Relaxed structures: BaScCuTe3

In BaScCuTe3, one Ba atom in 6 was replaced by Na, La or Pb. All runs used one cell of 36 atoms, in which the atoms and the lattice relaxed.

Na substituting for Ba in BaScCuTe3 (Cmcm), 1 in 6, relaxed in r2SCAN:
{"group": "Amm2", "cell": {"a": 11.012, "b": 12.849, "c": 14.91}, "sites": [["Ba", "2a", 0, 0, 0.5803], ["Ba", "4d", 0, 0.1654, 0.0805], ["Ba", "4e", 0.5, 0.1726, 0.5837], ["Cu", "2a", 0, 0, 0.8657], ["Cu", "2b", 0.5, 0, 0.7952], ["Cu", "4d", 0, 0.1677, 0.3664], ["Cu", "4e", 0.5, 0.1732, 0.305], ["Na", "2b", 0.5, 0, 0.1001], ["Sc", "4c", 0.2517, 0, 0.333], ["Sc", "8f", 0.2523, 0.1671, 0.8314], ["Te", "2a", 0, 0, 0.2661], ["Te", "2b", 0.5, 0, 0.4027], ["Te", "4c", 0.1958, 0, 0.9616], ["Te", "4c", 0.3036, 0, 0.6991], ["Te", "4d", 0, 0.167, 0.764], ["Te", "4e", 0.5, 0.1584, 0.9044], ["Te", "8f", 0.1964, 0.1676, 0.4642], ["Te", "8f", 0.3067, 0.1645, 0.2031]]}

Na substituting for Ba in BaScCuTe3 (Cmcm), 1 in 6, relaxed in PBEsol:
{"group": "Amm2", "cell": {"a": 10.812, "b": 12.631, "c": 14.62}, "sites": [["Ba", "2a", 0, 0, 0.5789], ["Ba", "4d", 0, 0.1652, 0.0795], ["Ba", "4e", 0.5, 0.1723, 0.5844], ["Cu", "2a", 0, 0, 0.8669], ["Cu", "2b", 0.5, 0, 0.7931], ["Cu", "4d", 0, 0.1678, 0.3672], ["Cu", "4e", 0.5, 0.1738, 0.3052], ["Na", "2b", 0.5, 0, 0.1013], ["Sc", "4c", 0.2513, 0, 0.3336], ["Sc", "8f", 0.2524, 0.1671, 0.831], ["Te", "2a", 0, 0, 0.2652], ["Te", "2b", 0.5, 0, 0.4038], ["Te", "4c", 0.1986, 0, 0.9638], ["Te", "4c", 0.3013, 0, 0.6961], ["Te", "4d", 0, 0.1668, 0.7629], ["Te", "4e", 0.5, 0.1567, 0.9061], ["Te", "8f", 0.1985, 0.1679, 0.4666], ["Te", "8f", 0.3051, 0.1642, 0.2008]]}

La substituting for Ba in BaScCuTe3 (Cmcm), 1 in 6, relaxed in r2SCAN:
{"group": "Amm2", "cell": {"a": 11.015, "b": 12.992, "c": 14.617}, "sites": [["Ba", "2a", 0, 0, 0.5796], ["Ba", "4d", 0, 0.1672, 0.0797], ["Ba", "4e", 0.5, 0.165, 0.5851], ["Cu", "2a", 0, 0, 0.8683], ["Cu", "2b", 0.5, 0, 0.7998], ["Cu", "4d", 0, 0.1659, 0.3659], ["Cu", "4e", 0.5, 0.169, 0.3035], ["La", "2b", 0.5, 0, 0.0915], ["Sc", "4c", 0.2502, 0, 0.3329], ["Sc", "8f", 0.2509, 0.1672, 0.833], ["Te", "2a", 0, 0, 0.2641], ["Te", "2b", 0.5, 0, 0.4014], ["Te", "4c", 0.2004, 0, 0.9668], ["Te", "4c", 0.3032, 0, 0.7013], ["Te", "4d", 0, 0.1664, 0.7663], ["Te", "4e", 0.5, 0.1619, 0.9065], ["Te", "8f", 0.1972, 0.1666, 0.4648], ["Te", "8f", 0.3101, 0.1624, 0.1971]]}

La substituting for Ba in BaScCuTe3 (Cmcm), 1 in 6, relaxed in PBEsol:
{"group": "Amm2", "cell": {"a": 10.825, "b": 12.787, "c": 14.314}, "sites": [["Ba", "2a", 0, 0, 0.5789], ["Ba", "4d", 0, 0.1672, 0.0786], ["Ba", "4e", 0.5, 0.1649, 0.5858], ["Cu", "2a", 0, 0, 0.8697], ["Cu", "2b", 0.5, 0, 0.7987], ["Cu", "4d", 0, 0.1657, 0.3666], ["Cu", "4e", 0.5, 0.1699, 0.3028], ["La", "2b", 0.5, 0, 0.0929], ["Sc", "4c", 0.25, 0, 0.3329], ["Sc", "8f", 0.2512, 0.1676, 0.8327], ["Te", "2a", 0, 0, 0.2628], ["Te", "2b", 0.5, 0, 0.4018], ["Te", "4c", 0.2031, 0, 0.9691], ["Te", "4c", 0.3012, 0, 0.6987], ["Te", "4d", 0, 0.1662, 0.7656], ["Te", "4e", 0.5, 0.1615, 0.9078], ["Te", "8f", 0.1991, 0.1664, 0.4674], ["Te", "8f", 0.308, 0.1628, 0.1948]]}

Pb substituting for Ba in BaScCuTe3 (Cmcm), 1 in 6, relaxed in r2SCAN:
{"group": "Amm2", "cell": {"a": 11.026, "b": 12.935, "c": 14.768}, "sites": [["Ba", "2a", 0, 0, 0.5805], ["Ba", "4d", 0, 0.1658, 0.0807], ["Ba", "4e", 0.5, 0.1703, 0.5827], ["Cu", "2a", 0, 0, 0.8678], ["Cu", "2b", 0.5, 0, 0.7946], ["Cu", "4d", 0, 0.1668, 0.3664], ["Cu", "4e", 0.5, 0.1713, 0.3044], ["Pb", "2b", 0.5, 0, 0.1007], ["Sc", "4c", 0.25, 0, 0.3342], ["Sc", "8f", 0.2517, 0.1654, 0.8324], ["Te", "2a", 0, 0, 0.2659], ["Te", "2b", 0.5, 0, 0.4021], ["Te", "4c", 0.1982, 0, 0.9638], ["Te", "4c", 0.3026, 0, 0.6987], ["Te", "4d", 0, 0.1669, 0.765], ["Te", "4e", 0.5, 0.1591, 0.9038], ["Te", "8f", 0.1972, 0.1679, 0.4644], ["Te", "8f", 0.3071, 0.1626, 0.2003]]}

Pb substituting for Ba in BaScCuTe3 (Cmcm), 1 in 6, relaxed in PBEsol:
{"group": "Amm2", "cell": {"a": 10.831, "b": 12.726, "c": 14.464}, "sites": [["Ba", "2a", 0, 0, 0.5791], ["Ba", "4d", 0, 0.1657, 0.08], ["Ba", "4e", 0.5, 0.1701, 0.5836], ["Cu", "2a", 0, 0, 0.8698], ["Cu", "2b", 0.5, 0, 0.7928], ["Cu", "4d", 0, 0.1668, 0.3672], ["Cu", "4e", 0.5, 0.1718, 0.3042], ["Pb", "2b", 0.5, 0, 0.098], ["Sc", "4c", 0.2499, 0, 0.3346], ["Sc", "8f", 0.2519, 0.1659, 0.8319], ["Te", "2a", 0, 0, 0.2649], ["Te", "2b", 0.5, 0, 0.403], ["Te", "4c", 0.2016, 0, 0.9666], ["Te", "4c", 0.3004, 0, 0.6958], ["Te", "4d", 0, 0.1663, 0.7645], ["Te", "4e", 0.5, 0.1578, 0.9054], ["Te", "8f", 0.1991, 0.1681, 0.467], ["Te", "8f", 0.3055, 0.1628, 0.1981]]}
